Relaxed structures: Fm-3m Al(100) on Pm-3m SrZrO3(100)

9 cells of Al(100) on 4 of SrZrO3(100), with [01-1] along [010]; the film is strained by −1.9% and −1.9% in the plane and +2.3% along its normal. The learned potential PET-MAD placed the film on the substrate, for up to three pairs of terminations. DFT then relaxed up to 6 Å on each side of the interface, with the rest of the substrate held and the rest of the film rigid, and the same atoms of each slab alone.

The interface (Al54O60Sr20Zr20), relaxed in r2SCAN+rVV10:
154
Lattice="8.2797 0 0 0 8.2797 0 0 0 44.8" pbc="T T F"
O 0.002 2.064 6.7
Zr 2.068 2.065 6.687
O 4.141 2.064 6.7
Zr 6.207 2.065 6.687
O 2.075 4.136 6.7
O 6.215 4.136 6.7
O 0.002 6.204 6.7
Zr 2.068 6.205 6.687
O 4.141 6.204 6.7
Zr 6.207 6.205 6.687
O 2.075 8.276 6.7
O 6.215 8.276 6.7
Sr 4.132 4.134 8.521
Sr 8.272 4.134 8.521
Sr 4.132 8.274 8.521
Sr 8.272 8.274 8.521
O 2.075 2.068 8.64
O 6.215 2.068 8.64
O 2.075 6.208 8.64
O 6.215 6.208 8.64
O 0.004 2.07 10.727
Zr 2.071 2.069 10.732
O 4.144 2.07 10.727
Zr 6.21 2.069 10.732
O 2.084 4.139 10.729
O 6.224 4.139 10.729
O 0.004 6.21 10.727
Zr 2.071 6.209 10.732
O 4.144 6.21 10.727
Zr 6.21 6.209 10.732
O 2.084 8.279 10.729
O 6.224 8.279 10.729
Sr 0 0 12.778
Sr 4.14 0 12.778
O 2.07 2.07 12.778
O 6.21 2.07 12.778
Sr 0 4.14 12.778
Sr 4.14 4.14 12.778
O 2.07 6.21 12.778
O 6.21 6.21 12.778
O 2.07 0 14.848
O 6.21 0 14.848
O 0 2.07 14.848
Zr 2.07 2.07 14.848
O 4.14 2.07 14.848
Zr 6.21 2.07 14.848
O 2.07 4.14 14.848
O 6.21 4.14 14.848
O 0 6.21 14.848
Zr 2.07 6.21 14.848
O 4.14 6.21 14.848
Zr 6.21 6.21 14.848
Sr 0 0 16.918
Sr 4.14 0 16.918
O 2.07 2.07 16.918
O 6.21 2.07 16.918
Sr 0 4.14 16.918
Sr 4.14 4.14 16.918
O 2.07 6.21 16.918
O 6.21 6.21 16.918
O 2.07 0 18.988
O 6.21 0 18.988
O 0 2.07 18.988
Zr 2.07 2.07 18.988
O 4.14 2.07 18.988
Zr 6.21 2.07 18.988
O 2.07 4.14 18.988
O 6.21 4.14 18.988
O 0 6.21 18.988
Zr 2.07 6.21 18.988
O 4.14 6.21 18.988
Zr 6.21 6.21 18.988
Sr 0.001 0.021 20.987
Sr 4.126 4.263 20.987
Sr 4.152 8.182 20.977
O 6.451 1.937 21.056
O 1.833 1.968 21.056
Sr 0.004 4.002 21.078
O 2.2 6.341 21.054
O 6.096 6.365 21.06
O 4.138 1.629 22.846
O 5.835 4.117 22.834
O 2.424 4.117 22.873
O 0 5.78 22.943
Zr 2.103 2.065 23.098
Zr 6.182 2.079 23.095
Zr 2.039 6.219 23.116
Zr 6.246 6.201 23.128
O 4.14 6.511 23.216
O 8.277 2.375 23.346
O 1.689 8.263 23.273
O 6.545 8.258 23.336
Sr 4.135 4.23 24.833
Sr 4.192 0.099 25.023
Sr 8.271 0.275 25.15
O 5.864 2.255 25.14
Sr 0.043 4.188 25.127
O 2.416 2.201 25.157
O 6.279 5.82 25.176
O 2.007 5.895 25.163
Al 2.49 2.266 27.001
Al 5.857 2.382 26.977
Al 6.136 5.814 27.01
Al 2.215 5.967 26.97
Al 0.038 2.341 28.062
Al 4.122 4.191 28.06
Al 3.06 8.161 28.144
Al 5.749 8.201 28.091
Al 0.255 7.794 28.182
Al 0.109 5.019 28.299
Al 4.306 1.895 29.683
Al 6.327 3.842 29.731
Al 2.038 3.768 29.907
Al 4.385 6.259 29.932
Al 1.61 1.068 30.088
Al 7.075 1.09 30.133
Al 1.672 6.504 30.071
Al 7.079 6.543 30.104
Al 5.732 2.431 32.05
Al 0.239 5.132 32.026
Al 3.031 7.928 32.036
Al 3.009 2.41 32.083
Al 0.238 2.46 32.053
Al 3.015 5.15 32.086
Al 5.747 5.155 32.086
Al 0.239 7.924 32.069
Al 5.708 7.931 32.061
Al 1.615 1.03 34.041
Al 4.375 1.03 34.041
Al 7.135 1.03 34.041
Al 1.615 3.79 34.041
Al 4.375 3.79 34.041
Al 7.135 3.79 34.041
Al 1.615 6.55 34.041
Al 4.375 6.55 34.041
Al 7.135 6.55 34.041
Al 0.233 2.409 36.088
Al 2.993 2.409 36.088
Al 5.753 2.409 36.088
Al 0.233 5.169 36.088
Al 2.993 5.169 36.088
Al 5.753 5.169 36.088
Al 0.233 7.929 36.088
Al 2.993 7.929 36.088
Al 5.753 7.929 36.088
Al 1.613 1.028 38.145
Al 4.373 1.028 38.145
Al 7.133 1.028 38.145
Al 1.613 3.788 38.145
Al 4.373 3.788 38.145
Al 7.133 3.788 38.145
Al 1.613 6.548 38.145
Al 4.373 6.548 38.145
Al 7.133 6.548 38.145

The strained slab of Fm-3m Al(100) alone (Al54), relaxed in r2SCAN+rVV10:
54
Lattice="8.2797 0 0 0 8.2797 0 0 0 24" pbc="T T F"
Al 0.255 2.394 7.086
Al 3.015 2.394 7.086
Al 5.774 2.394 7.086
Al 0.255 5.154 7.086
Al 3.015 5.154 7.086
Al 5.774 5.154 7.086
Al 0.255 7.913 7.086
Al 3.015 7.913 7.086
Al 5.774 7.913 7.086
Al 1.635 1.014 9.082
Al 4.395 1.014 9.082
Al 7.154 1.014 9.082
Al 1.635 3.774 9.082
Al 4.395 3.774 9.082
Al 7.154 3.774 9.082
Al 1.635 6.534 9.082
Al 4.395 6.534 9.082
Al 7.154 6.534 9.082
Al 0.255 2.394 11.011
Al 3.015 2.394 11.011
Al 5.775 2.394 11.011
Al 0.255 5.154 11.011
Al 3.015 5.154 11.011
Al 5.775 5.154 11.011
Al 0.255 7.914 11.011
Al 3.015 7.914 11.011
Al 5.775 7.914 11.011
Al 1.635 1.014 13.021
Al 4.395 1.014 13.021
Al 7.154 1.014 13.021
Al 1.635 3.774 13.021
Al 4.395 3.774 13.021
Al 7.154 3.774 13.021
Al 1.635 6.534 13.021
Al 4.395 6.534 13.021
Al 7.154 6.534 13.021
Al 0.253 2.393 15.068
Al 3.013 2.393 15.068
Al 5.772 2.393 15.068
Al 0.253 5.153 15.068
Al 3.013 5.153 15.068
Al 5.772 5.153 15.068
Al 0.253 7.913 15.068
Al 3.013 7.913 15.068
Al 5.772 7.913 15.068
Al 1.633 1.012 17.125
Al 4.393 1.012 17.125
Al 7.153 1.012 17.125
Al 1.633 3.772 17.125
Al 4.393 3.772 17.125
Al 7.153 3.772 17.125
Al 1.633 6.532 17.125
Al 4.393 6.532 17.125
Al 7.153 6.532 17.125

The interface (Al54O60Sr20Zr20), relaxed in r2SCAN+rVV10:
154
Lattice="8.2797 0 0 0 8.2797 0 0 0 44.8" pbc="T T F"
O 2.052 2.053 6.647
O 6.191 2.053 6.647
O 2.052 6.193 6.647
O 6.191 6.193 6.647
Sr 0.012 0.011 6.958
Sr 4.152 0.011 6.958
Sr 0.012 4.151 6.958
Sr 4.152 4.151 6.958
Zr 2.069 2.069 8.672
O 4.137 2.063 8.729
Zr 6.209 2.069 8.672
O 8.277 2.063 8.729
O 2.067 4.137 8.728
O 6.207 4.137 8.728
Zr 2.069 6.209 8.672
O 4.137 6.203 8.729
Zr 6.209 6.209 8.672
O 8.277 6.203 8.729
O 2.067 8.277 8.728
O 6.207 8.277 8.728
O 2.069 2.069 10.804
O 6.209 2.069 10.804
O 2.069 6.209 10.804
O 6.209 6.209 10.804
Sr 0 4.137 10.864
Sr 4.14 4.137 10.864
Sr 0 8.277 10.864
Sr 4.14 8.277 10.864
O 2.07 0 12.859
O 6.21 0 12.859
O 0 2.07 12.859
Zr 2.07 2.07 12.859
O 4.14 2.07 12.859
Zr 6.21 2.07 12.859
O 2.07 4.14 12.859
O 6.21 4.14 12.859
O 0 6.21 12.859
Zr 2.07 6.21 12.859
O 4.14 6.21 12.859
Zr 6.21 6.21 12.859
Sr 0 0 14.929
Sr 4.14 0 14.929
O 2.07 2.07 14.929
O 6.21 2.07 14.929
Sr 0 4.14 14.929
Sr 4.14 4.14 14.929
O 2.07 6.21 14.929
O 6.21 6.21 14.929
O 2.07 0 16.999
O 6.21 0 16.999
O 0 2.07 16.999
Zr 2.07 2.07 16.999
O 4.14 2.07 16.999
Zr 6.21 2.07 16.999
O 2.07 4.14 16.999
O 6.21 4.14 16.999
O 0 6.21 16.999
Zr 2.07 6.21 16.999
O 4.14 6.21 16.999
Zr 6.21 6.21 16.999
Sr 0 0 19.069
Sr 4.14 0 19.069
O 2.07 2.07 19.069
O 6.21 2.07 19.069
Sr 0 4.14 19.069
Sr 4.14 4.14 19.069
O 2.07 6.21 19.069
O 6.21 6.21 19.069
O 2.495 0.001 20.967
O 5.786 0.001 20.966
O 4.14 2.517 21.039
Zr 2.094 2.048 21.126
Zr 6.186 2.049 21.126
O 4.14 5.763 21.051
Zr 2.095 6.231 21.127
Zr 6.185 6.231 21.127
O 0 1.694 21.228
O 1.701 4.14 21.207
O 6.58 4.14 21.207
O 0 6.583 21.226
Sr 0.001 4.15 23.113
Sr 4.139 4.124 23.137
Sr 4.14 8.278 23.103
O 2.377 1.768 23.192
O 5.905 1.765 23.192
O 2.356 6.529 23.193
O 5.926 6.531 23.193
Sr 8.278 8.276 23.28
O 2.066 4.145 24.618
O 6.215 4.145 24.616
O 0.001 2.161 24.659
O 0.001 6.127 24.676
Zr 1.994 2.171 25.153
Zr 6.287 2.172 25.153
Zr 1.997 6.118 25.156
Zr 6.285 6.117 25.155
O 1.84 0.007 25.506
O 6.444 0.007 25.506
O 4.141 2.27 25.542
O 4.141 6.037 25.543
Al 1.413 0.009 27.34
Al 6.873 0.009 27.338
Al 4.142 2.746 27.364
Al 4.142 5.573 27.371
Al 4.144 0.02 28.124
Al 1.441 2.711 28.059
Al 6.844 2.711 28.059
Al 1.441 5.591 28.062
Al 6.845 5.591 28.061
Al 0.004 1.347 29.939
Al 2.811 4.155 29.937
Al 5.477 4.155 29.938
Al 0.004 6.964 29.936
Al 2.766 1.392 29.998
Al 5.521 1.392 29.998
Al 0.004 4.155 29.975
Al 2.766 6.92 29.994
Al 5.521 6.92 29.995
Al 1.387 0.016 31.942
Al 6.901 0.016 31.942
Al 4.144 2.773 31.94
Al 4.144 5.539 31.939
Al 4.144 0.016 31.992
Al 1.391 2.769 31.951
Al 6.896 2.769 31.952
Al 1.391 5.543 31.951
Al 6.896 5.543 31.951
Al 0.004 1.397 33.927
Al 2.764 1.397 33.927
Al 5.524 1.397 33.927
Al 0.004 4.157 33.927
Al 2.764 4.157 33.927
Al 5.524 4.157 33.927
Al 0.004 6.917 33.927
Al 2.764 6.917 33.927
Al 5.524 6.917 33.927
Al 1.382 0.016 35.974
Al 4.142 0.016 35.974
Al 6.902 0.016 35.974
Al 1.382 2.775 35.974
Al 4.142 2.775 35.974
Al 6.902 2.775 35.974
Al 1.382 5.535 35.974
Al 4.142 5.535 35.974
Al 6.902 5.535 35.974
Al 0.003 1.394 38.031
Al 2.763 1.394 38.031
Al 5.523 1.394 38.031
Al 0.003 4.154 38.031
Al 2.763 4.154 38.031
Al 5.523 4.154 38.031
Al 0.003 6.914 38.031
Al 2.763 6.914 38.031
Al 5.523 6.914 38.031
